Relaxed structures from a DFT study of the reaction O-H* + Hf(NMe2)4 → O-Hf(NMe2)3* + HNMe2 (first ligand exchange) on hydroxylated hexagonal La2O3(0001), with 10.0 OH per nm²

They can include metastable forms and reference structures, such as a clean host or a free molecule. Learned potentials proposed many of the starting structures, and made any amorphous part.

A slab (C6H29HfLa36N3O60), relaxed in r2SCAN+rVV10 with the first 45 atoms held:
135
Lattice="11.7859 0 0 -5.893 10.2069 0 0 0 30" pbc="T T F"
O 1.963 1.134 6
O 5.892 1.134 6
O 9.82 1.134 6
O -0.001 4.536 6
O 3.927 4.536 6
O 7.856 4.536 6
O -1.966 7.938 6
O 1.963 7.938 6
O 5.892 7.938 6
La -0.001 2.267 6.603
La 3.928 2.267 6.603
La 7.856 2.267 6.603
La -1.965 5.67 6.603
La 1.963 5.67 6.603
La 5.892 5.67 6.603
La -3.93 9.072 6.603
La -0.001 9.072 6.603
La 3.928 9.072 6.603
O 3.926 0 8.106
O 7.855 0 8.106
O 11.784 0 8.106
O 1.962 3.402 8.106
O 5.891 3.402 8.106
O 9.82 3.402 8.106
O -0.002 6.805 8.106
O 3.926 6.805 8.106
O 7.855 6.805 8.106
La 1.96 1.131 9.585
La 5.888 1.131 9.585
La 9.817 1.131 9.585
La -0.005 4.533 9.585
La 3.924 4.533 9.585
La 7.853 4.533 9.585
La -1.969 7.936 9.585
La 1.96 7.936 9.585
La 5.888 7.936 9.585
O -0.004 2.265 10.241
O 3.924 2.265 10.241
O 7.853 2.265 10.241
O -1.968 5.668 10.241
O 1.96 5.668 10.241
O 5.889 5.668 10.241
O -3.933 9.07 10.241
O -0.004 9.07 10.241
O 3.924 9.07 10.241
O 5.874 1.039 12.014
O 1.898 1.171 12.043
O 9.884 1.187 12.026
O 5.898 7.938 11.951
O 3.977 4.561 12.094
O 7.782 4.573 12.091
O -1.925 7.883 12.126
O 1.935 7.892 12.14
O -0.002 4.566 12.276
La 3.913 2.219 12.683
La 7.848 2.215 12.677
La 5.877 5.791 12.736
La -3.977 9.091 12.746
La 0.001 9.062 12.665
La 3.997 9.118 12.727
La -0.01 2.24 12.797
La -2.067 5.635 12.752
La 2.054 5.636 12.766
O 5.872 2.744 14.216
O 5.974 9.912 14.21
O 2.521 3.2 14.349
O 9.193 3.229 14.335
O -4.049 7.18 14.312
O 4.065 7.26 14.258
O 8.164 0.184 14.366
O 3.6 0.123 14.455
H 5.862 3.623 14.672
O -0.006 8.611 14.999
O -1.705 5.843 15.148
O 5.836 5.172 15.224
O 1.71 5.814 15.176
O -0.086 2.392 15.332
La 1.937 1.325 15.73
La 5.89 0.741 15.78
La 9.652 1.394 15.83
La 8.042 4.669 15.822
La 5.888 7.794 15.763
La 2.162 8.036 15.804
La 3.682 4.591 15.916
La -2.088 8.009 15.885
La -0.022 4.624 16.148
O 7.445 2.429 16.712
O 4.174 2.239 16.76
O 4.35 9.448 16.805
O -4.115 9.411 16.9
O 3.952 6.634 17.16
O 7.852 6.623 17.253
O 1.46 9.765 17.269
O 1.806 3.548 17.391
O -1.906 3.636 17.393
O -0.098 7.065 17.469
H 4.15 2.207 17.722
H 7.494 2.236 17.656
H 3.988 9.25 17.677
O -1.216 9.659 17.665
H -4.209 9.061 17.791
H 3.515 6.951 17.972
H -1.961 10.034 18.139
H 7.875 6.584 18.214
H 1.949 3.479 18.338
H 9.611 3.534 18.31
H -0.469 6.742 18.307
Hf 0.523 8.949 18.837
H 8.475 1.053 19.021
H -2.719 8.132 19.056
H 1.225 5.81 19.283
N 2.2 7.67 19.357
H 2.968 5.696 19.566
H 7.52 2.385 19.738
C 2.064 6.292 19.789
H 3.457 9.318 19.762
C 7.857 1.337 19.88
H 4.266 7.743 19.88
N 6.75 0.425 20.031
C -2.358 7.88 20.058
N -0.94 8.076 20.142
C 3.316 8.277 20.065
H -2.663 6.835 20.265
H 8.514 1.354 20.766
H -2.918 8.502 20.781
H 1.899 6.205 20.875
H 5.586 1.876 21.04
C 5.938 0.836 21.158
H 3.171 8.283 21.159
H 5.064 0.192 21.254
C -0.477 7.743 21.475
H 0.586 7.977 21.588
H -0.609 6.673 21.713
H 6.494 0.803 22.109
H -1.018 8.308 22.253

A slab (C6H29HfLa36N3O60), relaxed in r2SCAN+rVV10 with the first 45 atoms held:
135
Lattice="11.7859 0 0 -5.893 10.2069 0 0 0 30" pbc="T T F"
O 1.963 1.134 6
O 5.892 1.134 6
O 9.82 1.134 6
O -0.001 4.536 6
O 3.927 4.536 6
O 7.856 4.536 6
O -1.966 7.938 6
O 1.963 7.938 6
O 5.892 7.938 6
La -0.001 2.267 6.603
La 3.928 2.267 6.603
La 7.856 2.267 6.603
La -1.965 5.67 6.603
La 1.963 5.67 6.603
La 5.892 5.67 6.603
La -3.93 9.072 6.603
La -0.001 9.072 6.603
La 3.928 9.072 6.603
O 3.926 0 8.106
O 7.855 0 8.106
O 11.784 0 8.106
O 1.962 3.402 8.106
O 5.891 3.402 8.106
O 9.82 3.402 8.106
O -0.002 6.805 8.106
O 3.926 6.805 8.106
O 7.855 6.805 8.106
La 1.96 1.131 9.585
La 5.888 1.131 9.585
La 9.817 1.131 9.585
La -0.005 4.533 9.585
La 3.924 4.533 9.585
La 7.853 4.533 9.585
La -1.969 7.936 9.585
La 1.96 7.936 9.585
La 5.888 7.936 9.585
O -0.004 2.265 10.241
O 3.924 2.265 10.241
O 7.853 2.265 10.241
O -1.968 5.668 10.241
O 1.96 5.668 10.241
O 5.889 5.668 10.241
O -3.933 9.07 10.241
O -0.004 9.07 10.241
O 3.924 9.07 10.241
O 5.879 1.035 12.022
O 1.898 1.162 12.026
O 9.892 1.195 12.043
O 5.9 7.926 11.96
O 3.997 4.574 12.08
O 7.786 4.57 12.079
O -1.932 7.88 12.142
O -0.028 4.572 12.238
O 1.921 7.889 12.166
La 3.903 2.233 12.66
La 7.852 2.214 12.671
La 5.887 5.778 12.732
La -0.008 9.062 12.684
La 3.992 9.12 12.727
La 0.025 2.265 12.796
La -2.071 5.629 12.76
La 2.038 5.6 12.763
La -3.979 9.1 12.751
O 5.893 2.808 14.158
O 2.4 3.283 14.18
O 5.909 9.895 14.233
O 4.058 7.285 14.313
O 3.605 0.146 14.4
O 8.209 0.109 14.402
O 9.137 3.233 14.364
O -4.047 7.249 14.357
H 5.885 3.679 14.637
O 1.686 5.877 15.144
O -0.043 8.688 15.057
O 5.871 5.183 15.243
O -1.743 5.823 15.159
O -0.068 2.433 15.318
La 1.996 1.403 15.733
La 5.88 7.824 15.745
La 5.695 0.88 15.759
La 9.724 1.385 15.773
La 2.147 8.051 15.753
La 3.689 4.527 15.868
La 8.039 4.612 15.903
La -2.104 7.984 15.896
La -0.003 4.667 16.198
O 4.061 2.288 16.47
O 7.5 2.248 16.747
O 4.164 9.419 16.84
O -4.156 9.466 16.92
O 3.873 6.617 17.214
O 7.856 6.663 17.299
O -1.905 3.642 17.393
O 1.796 3.624 17.405
O -0.167 6.973 17.386
H 0.505 8.557 17.574
H 7.433 2.031 17.697
H 3.998 9.127 17.741
O 1.042 9.391 17.708
H -4.207 9.004 17.763
O -1.455 9.825 17.753
H -2.357 10.135 17.898
H 2.3 3.278 18.146
H 3.789 6.594 18.172
H 9.676 3.496 18.319
H 7.914 6.59 18.256
H -0.252 6.94 18.347
H 2.681 1.224 18.984
H 9.265 1.607 19.044
Hf -0.083 10.071 19.347
H 7.559 3.469 19.433
H 2.875 10.174 19.462
N 7.225 1.382 19.625
H 2.122 7.939 19.614
C 8.624 1.018 19.725
C 2.951 1.365 20.034
H 5.944 2.997 19.986
C 7.003 2.744 20.057
H 2.929 2.452 20.231
H 1.252 6.519 20.209
N 4.237 0.795 20.324
C 1.464 7.582 20.411
N 0.248 8.371 20.457
H 2.148 0.922 20.646
H 9.019 1.171 20.741
H 7.331 2.911 21.096
H -0.939 6.796 21.223
H 2.018 7.623 21.361
C -0.672 7.842 21.444
H -1.594 8.426 21.462
C 4.592 1.026 21.714
H 5.585 0.616 21.941
H 4.622 2.099 21.961
H 3.881 0.548 22.406
H -0.242 7.853 22.458
